Relaxed point defects in YNi4Al (Cmmm)

Each is one defect in a periodic cell, named by the atoms that it adds and removes. Nearby atoms may have rearranged, and its site needn't be the most stable one. Unless it was free, the lattice is the bulk crystal's, which may come from another functional.

One Y vacancy (Al8Ni32Y7), relaxed in r2SCAN:
47
Lattice="4.9748 0 7.9575 -4.9748 0 7.9575 -4.9748 -8.3814 0" pbc="T T T"
Y -2.487 -4.191 0
Ni -3.725 -6.235 2.013
Ni -1.249 -2.146 2.013
Ni -2.487 -6.995 3.979
Ni -4.975 -5.598 3.998
Y -2.487 -4.191 3.979
Ni 0 -2.783 3.998
Ni -2.487 -1.386 3.979
Y 0 0 4.036
Ni -1.249 -6.235 5.945
Ni -3.725 -2.146 5.945
Ni -6.231 -6.303 5.981
Ni -3.719 -6.303 5.981
Al -4.975 -4.202 5.997
Al 0 -4.18 5.997
Ni -1.256 -2.078 5.981
Ni 1.256 -2.078 5.981
Al -2.573 0 6.011
Al 2.573 0 6.011
Ni -7.555 -6.958 7.958
Ni -2.394 -6.958 7.958
Ni 0 -5.751 7.958
Ni -4.975 -5.63 7.958
Y -2.487 -4.191 7.958
Ni 0 -2.752 7.958
Ni -4.975 -2.63 7.958
Ni -2.581 -1.423 7.958
Ni 2.581 -1.423 7.958
Y 0 0 7.958
Ni -6.231 -6.303 9.934
Ni -3.719 -6.303 9.934
Al -4.975 -4.202 9.918
Al 0 -4.18 9.918
Ni -1.256 -2.078 9.934
Ni 1.256 -2.078 9.934
Al -2.573 0 9.904
Al 2.573 0 9.904
Ni -1.249 -6.235 9.97
Ni -3.725 -2.146 9.97
Ni -2.487 -6.995 11.936
Ni -4.975 -5.598 11.917
Y -2.487 -4.191 11.936
Ni 0 -2.783 11.917
Ni -2.487 -1.386 11.936
Y 0 0 11.879
Ni -3.725 -6.235 13.902
Ni -1.249 -2.146 13.902

One Ni vacancy (Al8Ni31Y8), relaxed in r2SCAN:
47
Lattice="4.9748 0 7.9575 -4.9748 0 7.9575 -4.9748 -8.3814 0" pbc="T T T"
Y -2.505 -4.219 0
Ni -3.72 -6.278 1.993
Ni -1.234 -2.095 1.992
Ni -2.487 -6.981 3.979
Ni -4.975 -5.601 3.963
Y -2.487 -4.186 3.979
Ni 0 -2.785 3.988
Ni -2.487 -1.408 3.979
Y 0 -0.009 3.983
Ni -6.214 -6.287 5.96
Ni -3.736 -6.287 5.96
Ni -1.255 -6.278 5.964
Al -4.975 -4.187 5.978
Al 0 -4.214 5.988
Ni -3.741 -2.095 5.965
Ni -1.252 -2.117 5.98
Ni 1.252 -2.117 5.98
Al -2.488 -0.01 5.971
Al 2.488 -0.01 5.971
Y 0 -8.129 7.958
Ni -7.368 -6.986 7.958
Ni -2.581 -6.986 7.958
Ni -4.975 -5.611 7.958
Y -2.47 -4.219 7.958
Ni 0 -2.785 7.958
Ni -4.975 -2.721 7.958
Ni -2.549 -1.416 7.958
Ni 2.549 -1.416 7.958
Y 0 -0.043 7.958
Al -4.975 -4.187 9.937
Al 0 -4.214 9.927
Ni -3.741 -2.095 9.95
Ni -1.252 -2.117 9.935
Ni 1.252 -2.117 9.935
Al -2.488 -0.01 9.944
Al 2.488 -0.01 9.944
Ni -6.214 -6.287 9.955
Ni -3.736 -6.287 9.955
Ni -1.255 -6.278 9.951
Ni -2.487 -6.981 11.936
Y -2.487 -4.186 11.936
Ni 0 -2.785 11.927
Ni -2.487 -1.408 11.936
Y 0 -0.009 11.932
Ni -4.975 -5.601 11.952
Ni -3.72 -6.278 13.922
Ni -1.234 -2.095 13.923

One Al vacancy (Al7Ni32Y8), relaxed in r2SCAN:
47
Lattice="4.9748 0 7.9575 -4.9748 0 7.9575 -4.9748 -8.3814 0" pbc="T T T"
Ni -3.692 -6.258 1.989
Ni -1.235 -2.082 1.989
Ni -2.487 -6.966 3.945
Y 0.038 0 3.931
Ni -4.988 -5.609 3.981
Y -2.487 -4.203 3.976
Ni -0.013 -2.772 3.981
Ni -2.487 -1.408 3.984
Ni -6.22 -6.29 5.977
Ni -3.729 -6.29 5.959
Ni -1.245 -6.29 5.959
Al -4.975 -4.191 5.968
Al 0 -4.191 5.968
Ni -3.729 -2.091 5.977
Ni -1.245 -2.091 5.977
Ni 1.245 -2.091 5.959
Al -2.487 0 5.975
Al 2.487 0 5.961
Ni -7.462 -6.966 7.991
Ni -2.487 -6.973 7.953
Ni -4.962 -5.609 7.955
Ni -0.013 -5.609 7.955
Y -7.462 -4.203 7.96
Y -2.487 -4.178 7.96
Ni -4.988 -2.772 7.955
Ni 0.013 -2.772 7.955
Ni -2.487 -1.416 7.991
Ni 2.487 -1.408 7.953
Y -4.936 0 8.006
Y -0.038 0 8.006
Ni -6.258 -6.258 9.947
Ni -3.74 -6.3 9.947
Ni -1.235 -6.3 9.947
Al -4.975 -4.191 9.947
Al 0 -4.191 9.947
Ni -3.692 -2.124 9.947
Ni -1.283 -2.124 9.947
Ni 1.235 -2.082 9.947
Al 2.487 0 9.947
Ni -2.487 -6.973 11.941
Ni -4.962 -5.609 11.939
Y -2.487 -4.178 11.933
Ni 0.013 -2.772 11.939
Ni -2.487 -1.416 11.903
Y -0.038 0 11.888
Ni -3.729 -6.29 13.934
Ni -1.245 -2.091 13.917
